Relaxed crystal structures

BaBiAs2 (C2/m), relaxed in r2SCAN:
{"group": "C2/m", "cell": {"a": 10.404, "b": 8.139, "c": 6.38, "beta": 112.01}, "sites": [["Ba", "4i", 0.1504, 0, 0.3148], ["Bi", "4i", 0.4935, 0, 0.7623], ["As", "8j", 0.1561, 0.224, 0.8162]]}

BaNi5As3 (Cmcm), relaxed in r2SCAN:
{"group": "Cmcm", "cell": {"a": 3.775, "b": 12.261, "c": 12.023}, "sites": [["Ba", "4c", 0, 0.8331, 0.25], ["Ni", "8f", 0, 0.5477, 0.1446], ["Ni", "4a", 0, 0, 0], ["Ni", "8f", 0, 0.1914, 0.0652], ["As", "8f", 0, 0.3784, 0.0354], ["As", "4c", 0, 0.1098, 0.25]]}

Ba5PtAs3 (P63/mcm), relaxed in r2SCAN:
{"group": "P6_3/mcm", "cell": {"a": 9.607, "c": 7.95}, "sites": [["Ba", "4d", "1/3", "2/3", 0], ["Ba", "6g", 0.2462, 0, 0.25], ["As", "6g", 0.5901, 0, 0.25], ["Pt", "2b", 0, 0, 0]]}

BaNi3As2 (P6/mmm), relaxed in r2SCAN:
{"group": "P6/mmm", "cell": {"a": 5.878, "c": 3.426}, "sites": [["Ba", "1a", 0, 0, 0], ["As", "2c", "1/3", "2/3", 0], ["Ni", "3g", 0.5, 0, 0.5]]}

BaPd3As2 (P6/mmm), relaxed in r2SCAN:
{"group": "P6/mmm", "cell": {"a": 6.089, "c": 3.799}, "sites": [["Ba", "1a", 0, 0, 0], ["As", "2c", "1/3", "2/3", 0], ["Pd", "3g", 0.5, 0, 0.5]]}

BaRh3As2 (P6/mmm), relaxed in r2SCAN:
{"group": "P6/mmm", "cell": {"a": 5.89, "c": 3.697}, "sites": [["Ba", "1a", 0, 0, 0], ["As", "2c", "1/3", "2/3", 0], ["Rh", "3g", 0.5, 0, 0.5]]}

BaNi4BeAs3 (Cmcm), relaxed in r2SCAN:
{"group": "Cmcm", "cell": {"a": 3.868, "b": 12.016, "c": 11.972}, "sites": [["Ba", "4c", 0, 0.8213, 0.25], ["Ni", "8f", 0, 0.5415, 0.1423], ["Be", "4a", 0, 0, 0], ["Ni", "8f", 0, 0.1706, 0.0675], ["As", "8f", 0, 0.3696, 0.0355], ["As", "4c", 0, 0.0963, 0.25]]}

LiBaNi4As3 (Cmcm), no spin, relaxed in r2SCAN:
{"group": "Cmcm", "cell": {"a": 3.965, "b": 12.326, "c": 11.737}, "sites": [["Ba", "4c", 0, 0.8216, 0.25], ["Ni", "8f", 0, 0.5462, 0.1437], ["Li", "4a", 0, 0, 0], ["Ni", "8f", 0, 0.1804, 0.0676], ["As", "8f", 0, 0.3692, 0.0326], ["As", "4c", 0, 0.0952, 0.25]]}

BaCoNi4As3 (Cmcm), relaxed in r2SCAN:
{"group": "Cmcm", "cell": {"a": 3.784, "b": 12.228, "c": 12.05}, "sites": [["Ba", "4c", 0, 0.8332, 0.25], ["Ni", "8f", 0, 0.5488, 0.1451], ["Co", "4a", 0, 0, 0], ["Ni", "8f", 0, 0.1915, 0.0656], ["As", "8f", 0, 0.3792, 0.0358], ["As", "4c", 0, 0.1094, 0.25]]}

BaIr3As2 (P6/mmm), relaxed in r2SCAN:
{"group": "P6/mmm", "cell": {"a": 5.844, "c": 3.772}, "sites": [["Ba", "1a", 0, 0, 0], ["As", "2c", "1/3", "2/3", 0], ["Ir", "3g", 0.5, 0, 0.5]]}

Ba2La2As3 (I213), relaxed in r2SCAN:
{"group": "I2_13", "cell": {"a": 9.559}, "sites": [["Ba", "8a", 0.0729, 0.0729, 0.0729], ["La", "8a", 0.3177, 0.3177, 0.3177], ["As", "12b", 0.3948, 0, 0.25]]}

Ba5La3As6 (R3), relaxed in r2SCAN:
{"group": "R3", "cell": {"a": 13.617, "c": 8.447}, "sites": [["Ba", "3a", 0, 0, 0.144], ["Ba", "9b", 0.2142, 0.9285, 0.2921], ["Ba", "3a", 0, 0, 0.6342], ["La", "9b", 0.3797, 0.257, 0.1304], ["As", "9b", 0.8138, 0.0398, 0.4224], ["As", "9b", 0.1754, 0.4567, 0.5867]]}

Ba5La3As6 (P1), no spin, relaxed in r2SCAN:
{"group": "P1", "cell": {"a": 8.352, "b": 8.629, "c": 8.442, "alpha": 111.4, "beta": 108.99, "gamma": 109.8}, "sites": [["La", "1a", 0.14, 0.14, 0.14], ["Ba", "1a", 0.5141, 0.0149, 0.3834], ["Ba", "1a", 0.3577, 0.5125, 0.0044], ["Ba", "1a", -0.0001, 0.3823, 0.5016], ["La", "1a", 0.6374, 0.6408, 0.6358], ["La", "1a", 0.504, 0.0005, 0.8831], ["Ba", "1a", 0.8633, 0.5139, 0.0128], ["Ba", "1a", 0.0111, 0.8912, 0.5122], ["As", "1a", 0.2757, 0.6488, 0.4106], ["As", "1a", 0.3767, 0.2774, 0.6129], ["As", "1a", 0.6, 0.3691, 0.2427], ["As", "1a", 0.7505, 0.8908, 0.111], ["As", "1a", 0.1216, 0.7779, 0.8819], ["As", "1a", 0.8665, 0.1183, 0.7854]]}

Ba5La3As6 (P1), relaxed in r2SCAN:
{"group": "P1", "cell": {"a": 8.352, "b": 8.629, "c": 8.442, "alpha": 111.4, "beta": 108.99, "gamma": 109.8}, "sites": [["La", "1a", 0.14, 0.14, 0.14], ["Ba", "1a", 0.5142, 0.0149, 0.3834], ["Ba", "1a", 0.3576, 0.5125, 0.0044], ["Ba", "1a", 0.9999, 0.3824, 0.5016], ["La", "1a", 0.6374, 0.6408, 0.6358], ["La", "1a", 0.504, 0.0005, 0.8831], ["Ba", "1a", 0.8633, 0.5139, 0.0128], ["Ba", "1a", 0.0111, 0.8913, 0.5122], ["As", "1a", 0.2758, 0.6488, 0.4106], ["As", "1a", 0.3767, 0.2775, 0.6129], ["As", "1a", 0.6, 0.3692, 0.2427], ["As", "1a", 0.7505, 0.8909, 0.111], ["As", "1a", 0.1216, 0.7779, 0.8819], ["As", "1a", 0.8665, 0.1183, 0.7854]]}
